Relaxed structures from a DFT study of gaseous Ir(acac)(C4H6); name: (acetylacetonato)(butadiene)iridium

They can include metastable forms and fragments. An ion may have rearranged or come apart. Learned potentials proposed many of the starting structures.

The neutral form of Ir(acac)(C4H6) (9 C, 13 H, 1 Ir and 2 O atoms, singlet), relaxed in ωB97X-D3(BJ):
25
pbc="F F F"
Ir 1.022 -0.252 0.483
C -1.578 -1.023 -2.911
C -1.125 -0.426 -1.602
O 0.009 -0.844 -1.195
C -1.947 0.497 -0.936
C -1.665 1.066 0.315
C -2.671 1.988 0.961
O -0.611 0.868 1.005
H -0.816 -0.824 -3.68
H -2.546 -0.625 -3.243
H -1.652 -2.116 -2.799
H -2.896 0.757 -1.406
H -3.556 2.152 0.332
H -2.188 2.954 1.175
H -2.982 1.558 1.926
C 1.868 -0.112 2.4
C 2.757 0.4 1.41
C 3.074 -0.467 0.292
C 2.47 -1.759 0.278
H 2.006 -1.112 2.826
H 1.431 0.614 3.094
H 3.035 1.457 1.358
H 3.583 -0.045 -0.58
H 2.499 -2.306 -0.67
H 2.477 -2.399 1.167

The cation of Ir(acac)(C4H6) (9 C, 13 H, 1 Ir and 2 O atoms, charge +1, doublet), relaxed in ωB97X-D3(BJ):
25
pbc="F F F"
Ir 1.001 -0.208 0.443
C -1.56 -1.021 -2.911
C -1.128 -0.409 -1.612
O 0.069 -0.733 -1.248
C -1.983 0.436 -0.897
C -1.669 1.075 0.307
C -2.655 1.987 0.974
O -0.549 0.956 0.94
H -0.842 -0.744 -3.697
H -2.568 -0.703 -3.204
H -1.534 -2.118 -2.816
H -2.969 0.624 -1.321
H -3.584 2.083 0.4
H -2.196 2.98 1.103
H -2.881 1.599 1.979
C 1.846 -0.069 2.412
C 2.795 0.35 1.461
C 3.113 -0.516 0.339
C 2.468 -1.761 0.219
H 1.806 -1.104 2.772
H 1.434 0.676 3.099
H 3.119 1.394 1.415
H 3.663 -0.087 -0.505
H 2.522 -2.285 -0.739
H 2.283 -2.403 1.089

The anion of Ir(acac)(C4H6) (9 C, 13 H, 1 Ir and 2 O atoms, charge -1, doublet), relaxed in ωB97X-D3(BJ):
25
pbc="F F F"
Ir 0.939 -0.369 0.551
C -1.5 -0.986 -2.95
C -1.162 -0.487 -1.57
O -0.077 -1.073 -1.044
C -1.931 0.484 -0.92
C -1.71 1.001 0.36
C -2.616 2.035 0.974
O -0.702 0.633 1.164
H -0.663 -0.806 -3.652
H -2.402 -0.497 -3.352
H -1.673 -2.08 -2.943
H -2.793 0.879 -1.47
H -3.44 2.311 0.295
H -2.053 2.954 1.229
H -3.055 1.664 1.92
C 1.87 -0.132 2.419
C 2.652 0.433 1.358
C 2.97 -0.435 0.234
C 2.473 -1.779 0.286
H 2.137 -1.099 2.866
H 1.412 0.574 3.123
H 2.841 1.509 1.27
H 3.392 0.006 -0.676
H 2.479 -2.342 -0.655
H 2.613 -2.4 1.181
